Relaxed crystal structures

CuMoS2 (P2/c), relaxed in r2SCAN+rVV10:
{"group": "P2/c", "cell": {"a": 5.955, "b": 3.802, "c": 5.548, "beta": 97.19}, "sites": [["Cu", "2e", 0, 0.0433, 0.25], ["Mo", "2f", 0.5, 0.1571, 0.25], ["S", "4g", 0.2574, 0.2962, 0.5599]]}

CuMoS2 (P1), relaxed in r2SCAN+rVV10:
{"group": "P1", "cell": {"a": 6.581, "b": 6.809, "c": 6.453, "alpha": 89, "beta": 90.54, "gamma": 119.05}, "sites": [["Mo", "1a", 0.045, 0.04, 0], ["Mo", "1a", 0.4416, 0.4536, -0.002], ["Mo", "1a", 0.4929, 0.0568, -0.0015], ["Mo", "1a", -0.0068, 0.4368, -0.0052], ["S", "1a", 0.1554, 0.3142, 0.256], ["S", "1a", 0.6695, 0.35, 0.2281], ["S", "1a", 0.1613, 0.8133, 0.2059], ["S", "1a", 0.6573, 0.8341, 0.1878], ["S", "1a", 0.3296, 0.1756, 0.7223], ["S", "1a", 0.8061, 0.1257, 0.7491], ["S", "1a", 0.3304, 0.6882, 0.7841], ["S", "1a", 0.8299, 0.6658, 0.8124], ["Cu", "1a", 0.1392, 0.3925, 0.5813], ["Cu", "1a", 0.7161, 0.4075, 0.5615], ["Cu", "1a", 0.1022, 0.7784, 0.542], ["Cu", "1a", 0.7118, 0.7949, 0.5231]]}

CuMoS2 (F-43m), relaxed in r2SCAN+rVV10:
{"group": "F-43m", "cell": {"a": 9.919}, "sites": [["Mo", "16e", 0.399, 0.399, 0.399], ["S", "16e", 0.633, 0.633, 0.633], ["S", "16e", 0.1387, 0.1387, 0.1387], ["Cu", "16e", 0.9084, 0.9084, 0.9084]]}

CuMoS2 (P21/c), relaxed in r2SCAN+rVV10:
{"group": "P2_1/c", "cell": {"a": 30.089, "b": 3.165, "c": 5.472, "beta": 89.22}, "sites": [["Cu", "4e", 0.0213, 0.2475, 0.1235], ["Cu", "4e", 0.0652, 0.7677, 0.3708], ["S", "4e", 0.1374, -0.0111, 0.363], ["Mo", "4e", 0.1899, 0.0052, 0.6911], ["S", "4e", 0.2417, -0.0043, 0.354], ["S", "4e", 0.3447, 0.0001, 0.6789], ["Mo", "4e", 0.3965, 0, 0.3415], ["S", "4e", 0.4484, 0, 0.6711]]}

CuMoS2 (P21/c), relaxed in r2SCAN+rVV10:
{"group": "P2_1/c", "cell": {"a": 75.153, "b": 3.176, "c": 5.478, "beta": 89.65}, "sites": [["Cu", "4e", 0.0088, 0.7504, 0.3743], ["Cu", "4e", 0.0259, 0.2498, 0.1228], ["Cu", "4e", 0.0435, 0.7484, 0.3715], ["Cu", "4e", 0.0606, 0.2494, 0.1203], ["Cu", "4e", 0.0778, 0.7668, 0.3695], ["S", "4e", 0.1066, -0.0117, 0.3665], ["Mo", "4e", 0.1276, 0.0054, 0.6969], ["S", "4e", 0.1484, -0.0045, 0.3618], ["S", "4e", 0.1896, 0.0001, 0.6916], ["Mo", "4e", 0.2103, 0, 0.3563], ["S", "4e", 0.231, 0, 0.6882], ["S", "4e", 0.2724, 0, 0.3506], ["Mo", "4e", 0.2931, 0, 0.6825], ["S", "4e", 0.3138, 0, 0.3472], ["S", "4e", 0.3551, 0, 0.678], ["Mo", "4e", 0.3759, 0, 0.3427], ["S", "4e", 0.3966, 0, 0.6746], ["S", "4e", 0.4379, 0, 0.3377], ["Mo", "4e", 0.4586, 0, 0.6695], ["S", "4e", 0.4793, 0, 0.3343]]}

CuMoS2 (P21/m), relaxed in r2SCAN+rVV10:
{"group": "P2_1/m", "cell": {"a": 30.045, "b": 3.161, "c": 5.474, "beta": 90.84}, "sites": [["Cu", "2e", 0.0222, 0.75, 0.1219], ["Cu", "2e", 0.0206, 0.75, 0.6312], ["Cu", "2e", 0.0641, 0.25, 0.3839], ["Cu", "2e", 0.0666, 0.25, 0.8755], ["S", "2e", 0.1375, 0.25, 0.3866], ["S", "2e", 0.1357, 0.75, 0.8831], ["Mo", "2e", 0.1893, 0.25, 0.0557], ["Mo", "2e", 0.1894, 0.75, 0.5598], ["S", "2e", 0.2412, 0.25, 0.3941], ["S", "2e", 0.2413, 0.75, 0.896], ["S", "2e", 0.3444, 0.25, 0.0707], ["S", "2e", 0.3444, 0.75, 0.5707], ["Mo", "2e", 0.3964, 0.25, 0.4082], ["Mo", "2e", 0.3964, 0.75, 0.9083], ["S", "2e", 0.4483, 0.25, 0.079], ["S", "2e", 0.4483, 0.75, 0.579]]}

CuMoS2 (P-3), relaxed in r2SCAN+rVV10:
{"group": "P-3", "cell": {"a": 5.439, "c": 30.191}, "sites": [["Cu", "1a", 0, 0, 0], ["Cu", "3e", 0.5, 0, 0], ["Cu", "2d", "1/3", "2/3", 0.0622], ["Cu", "6g", 0.8088, 0.6687, 0.0639], ["S", "6g", 0.3333, 0.0022, 0.1372], ["Mo", "6g", 0.666, -0.0006, 0.19], ["S", "6g", 0.3332, 0.0006, 0.2419], ["S", "6g", 0.6667, 0, 0.3447], ["Mo", "6g", 0.3333, 0, 0.3966], ["S", "6g", 0.6667, 0, 0.4485]]}

CuMoS2 (P-1), relaxed in r2SCAN+rVV10:
{"group": "P-1", "cell": {"a": 6.604, "b": 6.793, "c": 6.701, "alpha": 103.35, "beta": 76.04, "gamma": 119.83}, "sites": [["Mo", "2i", 0.1984, 0.2079, 0.001], ["Mo", "2i", 0.25, 0.8101, -0.0028], ["S", "2i", 0.863, 0.1103, 0.2747], ["S", "2i", 0.3855, 0.1418, 0.2352], ["S", "2i", 0.8842, 0.597, 0.2113], ["S", "2i", 0.3767, 0.6202, 0.1871], ["Cu", "2i", 0.8313, 0.5854, 0.5476], ["Cu", "2i", 0.6289, 0.7702, 0.4272]]}

CuMoS2 (Pc), relaxed in r2SCAN+rVV10:
{"group": "Pc", "cell": {"a": 30.178, "b": 3.188, "c": 5.475, "beta": 90.04}, "sites": [["Cu", "2a", 0, 0.0017, 0.01], ["Cu", "2a", 0.046, 0.5, 0.2601], ["Cu", "2a", 0.0902, -0.0034, 0.011], ["Cu", "2a", 0.1314, 0.4939, 0.2618], ["Mo", "2a", 0.1947, 0.1995, 0.0022], ["S", "2a", 0.2446, 0.2879, 0.3368], ["S", "2a", 0.3454, 0.2493, 0.0066], ["Mo", "2a", 0.3968, 0.2504, 0.3406], ["S", "2a", 0.4484, 0.2497, 0.007], ["S", "2a", 0.5512, 0.25, 0.3438], ["Mo", "2a", 0.6028, 0.25, 0.0102], ["S", "2a", 0.6543, 0.25, 0.3442], ["S", "2a", 0.7572, 0.2492, 0.0086], ["Mo", "2a", 0.8087, 0.251, 0.3425], ["S", "2a", 0.8603, 0.2479, 0.009], ["S", "2a", 0.9645, 0.4999, 0.2596]]}

Cu4Mo4S7 (Pc), no spin, relaxed in r2SCAN+rVV10:
{"group": "Pc", "cell": {"a": 28.245, "b": 3.15, "c": 5.45, "beta": 90.1}, "sites": [["Cu", "2a", 0.002, 0.0187, 0.01], ["Cu", "2a", 0.048, 0.501, 0.2596], ["Cu", "2a", 0.0947, -0.0048, 0.01], ["Cu", "2a", 0.1403, 0.4893, 0.2603], ["Mo", "2a", 0.2081, 0.2057, -0.0008], ["S", "2a", 0.2622, 0.2823, 0.3347], ["S", "2a", 0.3725, 0.2494, 0.0042], ["Mo", "2a", 0.4279, 0.2503, 0.3382], ["S", "2a", 0.4832, 0.2498, 0.0053], ["S", "2a", 0.5932, 0.25, 0.3398], ["Mo", "2a", 0.6486, 0.25, 0.0069], ["S", "2a", 0.7039, 0.2501, 0.3408], ["S", "2a", 0.8137, 0.2459, 0.0089], ["Mo", "2a", 0.8691, 0.2549, 0.3427], ["S", "2a", 0.9252, 0.2393, 0.0112]]}

CuMoS2 (P21/c), relaxed in r2SCAN+rVV10:
{"group": "P2_1/c", "cell": {"a": 60.09, "b": 3.166, "c": 5.473, "beta": 90.79}, "sites": [["Cu", "4e", 0.114, 0.2322, 0.3549], ["Cu", "4e", 0.136, 0.7476, 0.6077], ["Cu", "4e", 0.1573, 0.2476, 0.8609], ["Cu", "4e", 0.1793, 0.7321, 0.1137], ["Mo", "4e", 0.0516, 0.5053, 0.1748], ["Mo", "4e", 0.2417, 0.0052, 0.294], ["Mo", "4e", 0.3449, 0, 0.6428], ["Mo", "4e", 0.4482, 0, 0.3249], ["S", "4e", 0.0257, 0.0044, 0.3375], ["S", "4e", 0.0779, 0.0112, 0.3466], ["S", "4e", 0.2154, 0.5112, 0.1222], ["S", "4e", 0.2676, 0.5042, 0.1312], ["S", "4e", 0.3189, 0.0001, 0.9723], ["S", "4e", 0.3708, 0, 0.9802], ["S", "4e", 0.4223, 0, 0.6544], ["S", "4e", 0.4742, 0, 0.6623]]}
